Relaxed crystal structures

Bi3InSe6 (R3m), relaxed in r2SCAN+rVV10:
{"group": "R3m", "cell": {"a": 4.096, "c": 58.049}, "sites": [["Bi", "3a", 0, 0, 0], ["Bi", "3a", 0, 0, 0.1028], ["Bi", "3a", 0, 0, 0.5035], ["In", "3a", 0, 0, 0.6023], ["Se", "3a", 0, 0, 0.1972], ["Se", "3a", 0, 0, 0.2994], ["Se", "3a", 0, 0, 0.4089], ["Se", "3a", 0, 0, 0.6936], ["Se", "3a", 0, 0, 0.803], ["Se", "3a", 0, 0, 0.9136]]}

CuIn4AlSe8 (P-42m), relaxed in r2SCAN+rVV10:
{"group": "P-42m", "cell": {"a": 5.789, "c": 11.211}, "sites": [["Cu", "1a", 0, 0, 0], ["In", "4m", 0, 0.5, 0.2447], ["Al", "1b", 0.5, 0.5, 0.5], ["Se", "4n", 0.2436, 0.2436, 0.3952], ["Se", "4n", 0.2562, 0.2562, 0.8927]]}

LiIn4AlSe8 (P-42m), relaxed in r2SCAN+rVV10:
{"group": "P-42m", "cell": {"a": 5.789, "c": 11.428}, "sites": [["Li", "1a", 0, 0, 0], ["In", "4m", 0, 0.5, 0.2499], ["Al", "1b", 0.5, 0.5, 0.5], ["Se", "4n", 0.2432, 0.2432, 0.3976], ["Se", "4n", 0.2626, 0.2626, 0.883]]}

AgMg2InSe4 (Pmn21), relaxed in r2SCAN+rVV10:
{"group": "Pmn2_1", "cell": {"a": 8.544, "b": 7.264, "c": 6.92}, "sites": [["Mg", "4b", 0.2507, 0.332, 0], ["Ag", "2a", 0, 0.8364, 0.0046], ["In", "2a", 0, 0.173, 0.5002], ["Se", "4b", 0.2477, 0.3367, 0.3715], ["Se", "2a", 0, 0.8339, 0.3867], ["Se", "2a", 0, 0.1807, 0.8751]]}

AgZn2InSe4 (Pmn21), relaxed in r2SCAN+rVV10:
{"group": "Pmn2_1", "cell": {"a": 8.211, "b": 7.138, "c": 6.792}, "sites": [["Zn", "4b", 0.2497, 0.3389, 0], ["Ag", "2a", 0, 0.8391, 0.0123], ["In", "2a", 0, 0.175, 0.5009], ["Se", "4b", 0.2518, 0.3459, 0.3611], ["Se", "2a", 0, 0.8253, 0.3955], ["Se", "2a", 0, 0.186, 0.8838]]}
